Relaxed structures: Fm-3m SrO(100) on R-3m Bi2Te2Se(0001)

6 cells of SrO(100) on 5 of Bi2Te2Se(0001), with [01-1] along [10-10]; the film is strained by +2.4% and −1.4% in the plane and −0.1% along its normal. The learned potential PET-MAD placed the film on the substrate, for up to three pairs of terminations. DFT then relaxed up to 6 Å on each side of the interface, with the rest of the substrate held and the rest of the film rigid, and the same atoms of each slab alone.

The interface (30 Bi, 42 O, 15 Se, 42 Sr and 30 Te atoms), relaxed in r2SCAN+rVV10:
159
Lattice="0 7.4588 0 -10.7658 -3.7294 0 0 0 60.48" pbc="T T F"
Te -10.757 -3.725 6.923
Te -8.604 0.005 6.923
Te -4.298 0.005 6.923
Te -6.451 3.734 6.923
Te -2.145 3.734 6.923
Bi -8.606 -2.481 8.678
Bi -10.759 1.248 8.678
Bi -6.453 1.248 8.678
Bi -2.147 1.248 8.678
Bi -4.3 4.977 8.678
Se -10.761 -1.24 10.529
Se -6.455 -1.24 10.529
Se -8.608 2.49 10.529
Se -4.302 2.49 10.529
Se -2.148 6.219 10.529
Bi -8.613 0 12.365
Bi -4.306 0 12.365
Bi 0 0 12.365
Bi -6.46 3.729 12.365
Bi -2.153 3.729 12.365
Te -8.613 -2.486 14.124
Te -6.46 1.243 14.124
Te -2.153 1.243 14.124
Te -4.306 4.973 14.124
Te 0 4.973 14.124
Te -6.46 -1.243 17.228
Te -8.613 2.486 17.228
Te -4.306 2.486 17.228
Te 0 2.486 17.228
Te -2.153 6.216 17.228
Bi -8.613 0 18.987
Bi -4.306 0 18.987
Bi 0 0 18.987
Bi -6.46 3.729 18.987
Bi -2.153 3.729 18.987
Se -8.613 -2.486 20.834
Se -6.46 1.243 20.834
Se -2.153 1.243 20.834
Se -4.306 4.973 20.834
Se 0 4.973 20.834
Bi -6.46 -1.243 22.68
Bi -8.613 2.486 22.68
Bi -4.306 2.486 22.68
Bi 0 2.486 22.68
Bi -2.153 6.216 22.68
Te -8.613 0 24.439
Te -4.306 0 24.439
Te 0 0 24.439
Te -6.46 3.729 24.439
Te -2.153 3.729 24.439
Te -8.613 -2.486 27.543
Te -6.46 1.243 27.543
Te -2.153 1.243 27.543
Te -4.306 4.973 27.543
Te 0 4.972 27.543
Bi -6.46 -1.243 29.302
Bi -8.613 2.486 29.302
Bi -4.306 2.486 29.302
Bi 0 2.486 29.302
Bi -2.153 6.216 29.302
Se -0.003 7.445 31.15
Se -8.619 0 31.163
Se -4.321 -0.006 31.157
Se -6.446 3.72 31.153
Se -2.14 3.728 31.162
Bi -8.601 -2.551 33.011
Bi -10.759 1.201 32.998
Bi -6.489 1.197 33.001
Bi -2.178 1.182 33.009
Bi -4.275 4.921 33.004
Te -6.439 -1.289 34.735
Te -0.003 2.436 34.717
Te -8.621 2.45 34.798
Te -4.328 2.442 34.752
Te -2.134 6.177 34.786
Sr -10.641 2.737 38.14
Sr -7.039 2.737 38.149
O -8.844 -2.865 38.241
Sr -10.636 -0.995 38.188
Sr -7.06 -0.995 38.181
Sr -3.474 -0.992 38.157
O -8.845 0.867 38.237
O -5.256 0.866 38.239
O -1.667 0.864 38.241
Sr -3.448 2.736 38.174
O -5.255 4.595 38.24
O -1.666 4.596 38.238
Sr -8.844 -2.868 40.711
O -10.638 -0.996 40.697
O -7.051 -0.997 40.694
O -3.463 -0.997 40.686
Sr -8.844 0.875 40.711
Sr -5.255 0.87 40.711
Sr -1.666 0.863 40.711
O -10.639 2.731 40.681
O -7.049 2.732 40.684
O -3.459 2.732 40.692
Sr -5.256 4.596 40.711
Sr -1.667 4.603 40.711
O -8.844 -2.862 43.272
Sr -10.638 -0.997 43.272
Sr -7.05 -0.997 43.272
Sr -3.461 -0.997 43.272
O -8.844 0.868 43.272
O -5.255 0.868 43.272
O -1.667 0.868 43.272
Sr -10.638 2.732 43.272
Sr -7.05 2.732 43.272
Sr -3.461 2.732 43.272
O -5.255 4.597 43.272
O -1.667 4.597 43.272
Sr -8.844 -2.862 45.844
O -10.638 -0.997 45.844
O -7.05 -0.997 45.844
O -3.461 -0.997 45.844
Sr -8.844 0.868 45.844
Sr -5.255 0.868 45.844
Sr -1.667 0.868 45.844
O -10.638 2.732 45.844
O -7.05 2.732 45.844
O -3.461 2.732 45.844
Sr -5.255 4.597 45.844
Sr -1.667 4.597 45.844
O -8.844 -2.862 48.417
Sr -10.638 -0.997 48.417
Sr -7.05 -0.997 48.417
Sr -3.461 -0.997 48.417
O -8.844 0.868 48.417
O -5.255 0.868 48.417
O -1.667 0.868 48.417
Sr -10.638 2.732 48.417
Sr -7.05 2.732 48.417
Sr -3.461 2.732 48.417
O -5.255 4.597 48.417
O -1.667 4.597 48.417
Sr -8.843 -2.86 50.99
O -10.64 -0.997 50.99
O -7.052 -0.997 50.99
O -3.463 -0.997 50.99
Sr -8.843 0.87 50.99
Sr -5.254 0.87 50.99
Sr -1.666 0.87 50.99
O -10.64 2.733 50.99
O -7.052 2.733 50.99
O -3.463 2.733 50.99
Sr -5.254 4.599 50.99
Sr -1.666 4.599 50.99
O -8.846 -2.867 53.462
Sr -10.639 -0.997 53.53
Sr -7.051 -0.997 53.53
Sr -3.462 -0.997 53.53
O -8.846 0.863 53.462
O -5.257 0.863 53.462
O -1.669 0.863 53.462
Sr -10.639 2.732 53.53
Sr -7.051 2.732 53.53
Sr -3.462 2.732 53.53
O -5.257 4.592 53.462
O -1.669 4.592 53.462

The strained slab of Fm-3m SrO(100) alone (42 O and 42 Sr atoms), relaxed in r2SCAN+rVV10:
84
Lattice="0 7.4588 0 -10.7658 -3.7294 0 0 0 28.8" pbc="T T F"
Sr -10.637 -1.005 6.73
Sr -7.049 -1.005 6.73
Sr -3.46 -1.005 6.73
Sr -10.637 2.724 6.73
Sr -7.049 2.724 6.73
Sr -3.46 2.724 6.73
O -8.844 -2.872 6.786
O -8.844 0.858 6.786
O -5.255 0.858 6.786
O -1.666 0.858 6.786
O -5.255 4.587 6.786
O -1.666 4.587 6.786
O -10.637 -1.005 9.24
O -7.049 -1.005 9.24
O -3.46 -1.005 9.24
O -10.637 2.724 9.24
O -7.049 2.724 9.24
O -3.46 2.724 9.24
Sr -8.843 -2.87 9.265
Sr -8.843 0.86 9.265
Sr -5.254 0.86 9.265
Sr -1.666 0.86 9.265
Sr -5.254 4.589 9.265
Sr -1.666 4.589 9.265
O -8.842 -2.869 11.828
Sr -10.637 -1.005 11.828
Sr -7.048 -1.005 11.828
Sr -3.459 -1.005 11.828
O -8.842 0.86 11.828
O -5.254 0.86 11.828
O -1.665 0.86 11.828
Sr -10.637 2.725 11.828
Sr -7.048 2.725 11.828
Sr -3.459 2.725 11.828
O -5.254 4.589 11.828
O -1.665 4.589 11.828
Sr -8.842 -2.869 14.4
O -10.637 -1.005 14.4
O -7.048 -1.005 14.4
O -3.459 -1.005 14.4
Sr -8.842 0.86 14.4
Sr -5.254 0.86 14.4
Sr -1.665 0.86 14.4
O -10.637 2.725 14.4
O -7.048 2.725 14.4
O -3.459 2.725 14.4
Sr -5.254 4.589 14.4
Sr -1.665 4.589 14.4
O -8.842 -2.869 16.973
Sr -10.637 -1.005 16.973
Sr -7.048 -1.005 16.973
Sr -3.459 -1.005 16.973
O -8.842 0.86 16.973
O -5.254 0.86 16.973
O -1.665 0.86 16.973
Sr -10.637 2.725 16.973
Sr -7.048 2.725 16.973
Sr -3.459 2.725 16.973
O -5.254 4.589 16.973
O -1.665 4.589 16.973
Sr -8.841 -2.868 19.546
O -10.639 -1.004 19.546
O -7.05 -1.004 19.546
O -3.462 -1.004 19.546
Sr -8.841 0.862 19.546
Sr -5.253 0.862 19.546
Sr -1.664 0.862 19.546
O -10.639 2.725 19.546
O -7.05 2.725 19.546
O -3.462 2.725 19.546
Sr -5.253 4.591 19.546
Sr -1.664 4.591 19.546
O -8.844 -2.875 22.018
O -8.844 0.855 22.018
O -5.256 0.855 22.018
O -1.667 0.855 22.018
O -5.256 4.584 22.018
O -1.667 4.584 22.018
Sr -10.638 -1.005 22.086
Sr -7.049 -1.005 22.086
Sr -3.46 -1.005 22.086
Sr -10.638 2.725 22.086
Sr -7.049 2.725 22.086
Sr -3.46 2.725 22.086
